Relaxed crystal structures

Co3Se4 (Fd-3m), relaxed in r2SCAN:
{"group": "Fd-3m", "origin": 2, "cell": {"a": 9.983}, "sites": [["Co", "8a", 0.125, 0.125, 0.125], ["Co", "16d", 0.5, 0.5, 0.5], ["Se", "32e", 0.2618, 0.2618, 0.2618]]}

V3Se4 (P63/m), relaxed in r2SCAN:
{"group": "P6_3/m", "cell": {"a": 9.745, "c": 3.648}, "sites": [["V", "6h", 0.4877, 0.1289, 0.25], ["Se", "6h", 0.3501, 0.3049, 0.25], ["Se", "2c", "1/3", "2/3", 0.25]]}

Ti3Se4 (P63/m), relaxed in r2SCAN:
{"group": "P6_3/m", "cell": {"a": 9.889, "c": 3.606}, "sites": [["Ti", "6h", 0.4881, 0.1279, 0.25], ["Se", "6h", 0.3506, 0.3018, 0.25], ["Se", "2c", "1/3", "2/3", 0.25]]}

Co3Se4 (C2/m), relaxed in r2SCAN:
{"group": "C2/m", "cell": {"a": 12.404, "b": 3.57, "c": 6.181, "beta": 120.32}, "sites": [["Co", "2a", 0, 0, 0], ["Co", "4i", 0.2544, 0, 0.265], ["Se", "4i", 0.1337, 0, 0.4639], ["Se", "4i", 0.3633, 0, 0.0299]]}

Co3Se4 (P2/m), relaxed in r2SCAN:
{"group": "P2/m", "cell": {"a": 6.151, "b": 3.58, "c": 5.363, "beta": 91.11}, "sites": [["Co", "1a", 0, 0, 0], ["Co", "1c", 0, 0, 0.5], ["Co", "1h", 0.5, 0.5, 0.5], ["Se", "2m", 0.3326, 0, 0.2728], ["Se", "2n", 0.8286, 0.5, 0.2687]]}

Co3Se4 (C2/c), relaxed in r2SCAN:
{"group": "C2/c", "cell": {"a": 10.691, "b": 7.127, "c": 6.201, "beta": 89.41}, "sites": [["Co", "4e", 0, 0.133, 0.25], ["Co", "8f", 0.2542, 0.1255, 0.2441], ["Se", "8f", 0.1356, 0.1244, 0.584], ["Se", "8f", 0.1344, 0.6253, 0.5873]]}

Co3Se4 (Cmce), relaxed in r2SCAN:
{"group": "Cmce", "cell": {"a": 7.119, "b": 12.516, "c": 5.184}, "sites": [["Co", "4b", 0.5, 0, 0], ["Co", "8c", 0.25, 0.25, 0], ["Se", "8f", 0, 0.1658, 0.264], ["Se", "8e", 0.25, 0.4123, 0.25]]}

Co3Se4 (P-31m), relaxed in r2SCAN:
{"group": "P-31m", "cell": {"a": 6.186, "c": 10.666}, "sites": [["Co", "1a", 0, 0, 0], ["Co", "2d", "1/3", "2/3", 0.5], ["Co", "2e", 0, 0, 0.2555], ["Co", "4h", "1/3", "2/3", 0.2467], ["Se", "6k", 0.3299, 0, 0.1356], ["Se", "6k", 0.6656, 0, 0.3656]]}

Co3Se4 (Cmmm), relaxed in r2SCAN:
{"group": "Cmmm", "cell": {"a": 7.459, "b": 9.929, "c": 3.469}, "sites": [["Co", "2a", 0, 0, 0], ["Co", "4f", 0.25, 0.25, 0.5], ["Se", "4i", 0, 0.24, 0], ["Se", "4h", 0.2203, 0, 0.5]]}

Co3Se4 (P21/m), relaxed in r2SCAN:
{"group": "P2_1/m", "cell": {"a": 9.052, "b": 3.557, "c": 9.334, "beta": 116.41}, "sites": [["Co", "2e", 0.0409, 0.25, 0.3933], ["Co", "2e", 0.6399, 0.25, 0.1523], ["Co", "2e", 0.8371, 0.25, 0.9873], ["Se", "2e", 0.1268, 0.25, 0.1581], ["Se", "2e", 0.1657, 0.25, 0.8313], ["Se", "2e", 0.5379, 0.25, 0.8704], ["Se", "2e", 0.7927, 0.25, 0.4482]]}

Co3Se4 (C2/m), relaxed in PBEsol:
{"group": "C2/m", "cell": {"a": 11.533, "b": 3.516, "c": 6.053, "beta": 119.28}, "sites": [["Co", "2a", 0, 0, 0], ["Co", "4i", 0.2628, 0, 0.2815], ["Se", "4i", 0.1206, 0, 0.4544], ["Se", "4i", 0.3662, 0, 0.0238]]}

Ni3Se4 (Fd-3m), relaxed in r2SCAN:
{"group": "Fd-3m", "origin": 2, "cell": {"a": 9.949}, "sites": [["Ni", "8a", 0.125, 0.125, 0.125], ["Ni", "16d", 0.5, 0.5, 0.5], ["Se", "32e", 0.2581, 0.2581, 0.2581]]}
